Relaxed structures: Pnma PdSi(111) on Im-3m W(110)

1 cell of PdSi(111) on 6 of W(110), with [1-10] along [001]; the film is strained by −1.1% and −4.0% in the plane and +2.3% along its normal. The learned potential PET-MAD placed the film on the substrate, for up to three pairs of terminations. DFT then relaxed up to 6 Å on each side of the interface, with the rest of the substrate held and the rest of the film rigid, and the same atoms of each slab alone.

The interface (20 Pd, 20 Si and 36 W atoms), relaxed in r2SCAN+rVV10:
76
Lattice="-3.6475 -5.1584 0 4.5594 -5.1584 0 0 0 38.4" pbc="T T F"
W 1.825 -9.024 6.628
W -1.823 -6.445 6.628
W 0.913 -6.445 6.628
W 3.648 -6.445 6.628
W 0.001 -3.866 6.628
W 2.737 -3.866 6.628
W 0.001 -7.736 8.779
W -3.646 -5.157 8.779
W -0.911 -5.157 8.779
W 1.825 -5.157 8.779
W -1.823 -2.578 8.779
W 0.913 -2.578 8.779
W -1.824 -6.448 11.007
W 0.912 -6.448 11.007
W -2.736 -3.869 11.007
W 0 -3.869 11.007
W 2.736 -3.869 11.007
W -0.912 -1.29 11.007
W -0.001 -7.734 13.246
W 2.734 -7.734 13.25
W -3.637 -5.162 13.246
W -0.91 -5.161 13.246
W 1.83 -5.158 13.248
W 0.911 -2.579 13.244
W -1.804 -6.45 15.498
W 0.911 -6.441 15.481
W -2.733 -3.866 15.473
W 0.004 -3.882 15.473
W 2.741 -3.877 15.468
W -0.907 -1.296 15.469
W 2.75 -7.713 17.64
W -0.002 -7.756 17.747
W -3.606 -5.154 17.679
W 1.867 -5.145 17.678
W 0.915 -2.611 17.651
W -0.903 -5.164 17.779
Si -2.276 -6.403 19.741
Si 0.996 -6.446 19.686
Si -0.55 -3.331 19.689
Si 0.642 -8.969 19.88
Pd 3.39 -6.103 19.997
Pd 1.834 -3.652 20.177
Pd -0.61 -5.257 21.071
Pd 2.277 -8.113 21.494
Si -0.539 -1.285 22.257
Pd 3.57 -4.072 22.444
Si 1.157 -4.327 22.532
Si 0.526 -6.818 22.594
Pd -1.884 -7.114 22.779
Si -2.281 -4.771 23.013
Pd -0.57 -3.094 23.849
Pd 2.29 -5.995 24.112
Si 0.399 -9.508 24.87
Pd -0.088 -7.174 25.118
Si 0.572 -4.753 25.297
Si 1.163 -2.249 25.289
Pd -1.825 -4.987 25.472
Si 2.248 -7.811 25.715
Pd -0.579 -1.007 26.467
Pd 2.302 -3.924 26.787
Si 0.386 -7.458 27.541
Pd -0.079 -5.111 27.786
Si 0.525 -2.703 27.922
Si -2.479 -5.358 27.99
Pd -1.862 -2.947 28.11
Si 2.257 -5.744 28.353
Pd 0.353 -9.295 29.131
Pd -1.35 -7.09 29.325
Si 0.387 -5.446 30.281
Pd -0.026 -3.083 30.318
Si 0.518 -0.73 30.598
Si 2.173 -8.524 30.698
Pd 2.71 -6.134 30.652
Si 2.2 -3.767 31.075
Pd 0.312 -7.455 31.568
Pd -1.37 -5.131 31.852

The strained slab of Pnma PdSi(111) alone (20 Pd and 20 Si atoms), relaxed in r2SCAN+rVV10:
40
Lattice="-3.6475 -5.1584 0 4.5594 -5.1584 0 0 0 25.6" pbc="T T F"
Si -0.564 -3.208 6.626
Si 0.331 -8.784 6.938
Si 1.127 -6.504 6.95
Pd 3.536 -6.007 7.007
Pd 1.659 -3.981 7.219
Si 1.313 -1.572 7.312
Pd -0.641 -5.237 8.134
Pd 2.306 -8.092 8.535
Si -0.537 -1.319 9.276
Pd 3.558 -4.107 9.534
Si 0.529 -6.849 9.619
Si 1.144 -4.337 9.607
Pd -1.86 -7.098 9.906
Si -2.29 -4.754 10.063
Pd -0.581 -3.125 10.896
Pd 2.275 -6.038 11.157
Si 0.395 -9.556 11.93
Pd -0.092 -7.222 12.178
Si 1.159 -2.297 12.349
Si 0.568 -4.801 12.357
Pd -1.83 -5.035 12.532
Si 2.244 -7.859 12.775
Pd -0.583 -1.055 13.527
Pd 2.298 -3.972 13.847
Si 0.382 -7.506 14.601
Pd -0.083 -5.159 14.846
Si 0.521 -2.751 14.982
Si -2.483 -5.406 15.05
Pd -1.867 -2.995 15.171
Si 2.252 -5.792 15.413
Pd 0.349 -9.343 16.192
Pd -1.354 -7.138 16.385
Si 0.383 -5.494 17.341
Pd -0.03 -3.131 17.378
Pd 2.706 -6.182 17.713
Si 0.514 -0.778 17.658
Si -2.39 -3.414 17.758
Si 2.196 -3.815 18.135
Pd 0.308 -7.503 18.628
Pd -1.374 -5.179 18.913

The interface (20 Pd, 20 Si and 36 W atoms), relaxed in r2SCAN+rVV10:
76
Lattice="-3.6475 -5.1584 0 4.5594 -5.1584 0 0 0 38.4" pbc="T T F"
W 1.825 -9.024 6.618
W -1.823 -6.445 6.618
W 0.913 -6.445 6.618
W 3.648 -6.445 6.618
W 0.001 -3.866 6.618
W 2.737 -3.866 6.618
W 0.001 -7.736 8.769
W -3.646 -5.157 8.769
W -0.911 -5.157 8.769
W 1.825 -5.157 8.769
W -1.823 -2.578 8.769
W 0.913 -2.578 8.769
W -1.824 -6.448 10.997
W 0.912 -6.448 10.997
W -2.736 -3.869 10.997
W 0 -3.869 10.997
W 2.736 -3.869 10.997
W -0.912 -1.29 10.997
W 0.006 -7.74 13.241
W -0.912 -5.163 13.231
W 1.823 -5.152 13.235
W 4.556 -5.155 13.231
W -1.821 -2.577 13.24
W 0.912 -2.578 13.236
W -1.827 -6.445 15.441
W 0.924 -6.441 15.494
W 3.621 -6.439 15.471
W -2.721 -3.868 15.458
W -0.002 -3.892 15.473
W 2.739 -3.881 15.484
W 0.061 -7.756 17.607
W 0.851 -2.568 17.551
W 0.925 -10.281 17.657
W -0.898 -5.176 17.675
W -1.8 -2.57 17.739
W 1.817 -5.107 17.895
Pd 2.186 -2.569 19.739
Si 0.331 -6.199 19.815
Si -2.711 -4.001 19.766
Si 0.194 -1.25 19.829
Pd -0.264 -3.813 20.069
Pd 2.566 -6.813 20.543
Si 2.123 -4.549 20.839
Pd 0.352 -8.07 21.628
Pd -1.51 -5.748 21.691
Si 0.193 -4.158 22.498
Pd -0.149 -1.778 22.82
Si 2.033 -7.164 23.026
Si -3.136 -4.559 22.985
Pd 2.636 -4.745 23.219
Si -1.452 -7.526 23.345
Pd 0.252 -5.92 24.158
Pd -1.416 -3.673 24.499
Si 0.32 -2.019 25.241
Pd 0.745 -10.001 25.488
Si 1.405 -7.58 25.667
Si 1.996 -5.076 25.66
Pd -0.992 -7.815 25.843
Si -1.478 -5.48 26.086
Pd 0.266 -3.843 26.833
Pd 3.132 -6.76 27.137
Si -3.329 -5.142 27.9
Pd 0.761 -7.962 28.098
Si 1.372 -5.552 28.331
Si 2.02 -3.04 28.369
Pd -1 -5.788 28.49
Si -1.476 -3.425 28.732
Pd 0.25 -1.821 29.421
Pd 3.14 -4.731 29.733
Si 1.235 -8.295 30.605
Pd 0.868 -5.949 30.78
Pd -0.971 -3.856 31.005
Si 1.424 -3.462 30.989
Si -1.438 -6.379 31.156
Si 3.107 -6.674 31.413
Pd -3.328 -5.184 31.836

The strained slab of Pnma PdSi(111) alone (20 Pd and 20 Si atoms), relaxed in r2SCAN+rVV10:
40
Lattice="-3.6475 -5.1584 0 4.5594 -5.1584 0 0 0 25.6" pbc="T T F"
Pd -1.49 -7.562 6.599
Si 0.279 -6.064 6.98
Si 0.229 -1.246 7.207
Si -2.599 -4.162 7.441
Pd -0.209 -3.724 7.46
Pd 2.499 -6.822 7.636
Si 2.152 -4.457 7.774
Pd 0.256 -8.055 8.688
Pd -1.405 -5.761 8.993
Si 0.291 -4.163 9.727
Pd -0.153 -1.799 9.941
Si 2.017 -7.176 10.087
Si -3.183 -4.556 10.1
Pd 2.626 -4.782 10.331
Si -1.468 -7.592 10.531
Pd 0.265 -5.971 11.336
Pd -1.44 -3.719 11.617
Si 0.317 -2.08 12.378
Pd 0.742 -10.063 12.626
Si 1.402 -7.642 12.805
Si 1.993 -5.138 12.797
Pd -0.996 -7.876 12.98
Si -1.481 -5.541 13.223
Pd 0.263 -3.904 13.971
Pd 3.128 -6.821 14.275
Si -3.332 -5.204 15.038
Pd 0.758 -8.023 15.235
Si 1.369 -5.613 15.469
Si 2.017 -3.102 15.507
Pd -1.003 -5.849 15.627
Si -1.479 -3.487 15.869
Pd 0.247 -1.883 16.559
Pd 3.137 -4.792 16.87
Si 1.232 -8.357 17.743
Pd 0.865 -6.01 17.918
Pd -0.974 -3.918 18.143
Si 1.421 -3.524 18.126
Si -1.441 -6.441 18.293
Si 3.104 -6.735 18.55
Pd -3.331 -5.246 18.973

The interface (20 Pd, 20 Si and 36 W atoms), relaxed in r2SCAN+rVV10:
76
Lattice="-3.6475 -5.1584 0 4.5594 -5.1584 0 0 0 38.4" pbc="T T F"
W 1.825 -9.024 6.661
W -1.823 -6.445 6.661
W 0.913 -6.445 6.661
W 3.648 -6.445 6.661
W 0.001 -3.866 6.661
W 2.737 -3.866 6.661
W 0.001 -7.736 8.812
W -3.646 -5.157 8.812
W -0.911 -5.157 8.812
W 1.825 -5.157 8.812
W -1.823 -2.578 8.812
W 0.913 -2.578 8.812
W -1.824 -6.448 11.04
W 0.912 -6.448 11.04
W -2.736 -3.869 11.04
W 0 -3.869 11.04
W 2.736 -3.869 11.04
W -0.912 -1.29 11.04
W -0.005 -7.743 13.277
W -0.914 -5.164 13.274
W 1.83 -5.168 13.281
W -1.823 -2.585 13.276
W 0.911 -2.587 13.277
W 0.004 -0.011 13.284
W 1.819 -9.03 15.5
W -1.819 -6.473 15.536
W 0.905 -6.468 15.489
W -0.001 -3.873 15.503
W 2.729 -3.889 15.51
W -0.896 -1.306 15.537
W 0.928 -10.28 17.698
W 1.802 -5.235 17.654
W -0.903 -5.139 17.705
W 0.931 -2.663 17.747
W -1.865 -2.642 17.727
W 0.02 -7.715 17.774
Si -1.898 -6.259 19.728
Pd -0.583 -1.466 19.741
Pd 2.585 -4.233 19.867
Si 0.973 -8.171 20.036
Pd 0.282 -5.773 20.4
Si 0.692 -3.247 20.718
Pd -1.593 -3.723 20.952
Si 2.411 -6.309 21.367
Pd 0.603 -9.869 22.007
Pd -1.152 -7.551 22.158
Si 0.521 -5.965 22.94
Pd 0.191 -3.6 23.262
Si -2.212 -3.815 23.369
Si 0.835 -1.18 23.4
Pd 2.974 -6.544 23.71
Si 2.55 -4.169 23.787
Pd 0.588 -7.726 24.598
Pd -1.087 -5.461 24.936
Si 0.649 -3.817 25.688
Pd 0.162 -1.483 25.935
Si 2.325 -6.875 26.106
Si -2.825 -4.221 26.114
Pd 2.984 -4.455 26.289
Si -1.149 -7.278 26.532
Pd 0.604 -5.643 27.285
Pd -1.093 -3.409 27.569
Si 0.633 -1.785 28.372
Pd 1.086 -9.771 28.509
Si 1.742 -7.348 28.819
Si 2.36 -4.87 28.848
Pd -0.66 -7.596 28.908
Si -1.152 -5.233 29.171
Pd 0.588 -3.609 29.871
Pd 3.526 -6.494 30.334
Si -2.995 -4.959 31.034
Pd 1.214 -7.747 31.208
Pd -0.672 -5.7 31.448
Si 1.738 -5.22 31.489
Si 2.527 -2.957 31.483
Si -1.122 -3.347 31.778

The strained slab of Pnma PdSi(111) alone (20 Pd and 20 Si atoms), relaxed in r2SCAN+rVV10:
40
Lattice="-3.6475 -5.1584 0 4.5594 -5.1584 0 0 0 25.6" pbc="T T F"
Pd -0.325 -1.511 6.661
Pd 2.606 -4.348 6.954
Si 0.716 -7.999 7.357
Si 0.722 -3.282 7.759
Si -2.175 -5.903 7.864
Pd 0.197 -5.65 7.864
Si 2.497 -6.341 8.241
Pd -1.636 -3.558 8.164
Pd 0.61 -9.867 9.157
Pd -1.111 -7.626 9.356
Si 0.618 -6.036 10.172
Pd 0.214 -3.67 10.38
Si 0.82 -1.252 10.544
Si -2.187 -3.881 10.565
Pd 2.978 -6.648 10.731
Si 2.532 -4.292 10.966
Pd 0.603 -7.825 11.761
Pd -1.083 -5.573 12.069
Si 0.653 -3.929 12.821
Pd 0.166 -1.595 13.068
Si 2.329 -6.987 13.239
Si -2.822 -4.333 13.247
Pd 2.988 -4.567 13.422
Si -1.145 -7.39 13.666
Pd 0.608 -5.755 14.419
Pd -1.089 -3.52 14.703
Si 0.637 -1.897 15.505
Pd 1.09 -9.883 15.642
Pd -0.656 -7.708 16.042
Si 1.746 -7.46 15.952
Si 2.364 -4.982 15.982
Si -1.148 -5.345 16.305
Pd 0.592 -3.721 17.005
Pd 3.53 -6.606 17.467
Si -2.991 -5.071 18.167
Pd 1.217 -7.858 18.342
Pd -0.668 -5.812 18.582
Si 1.742 -5.332 18.623
Si 2.531 -3.069 18.616
Si -1.118 -3.459 18.912
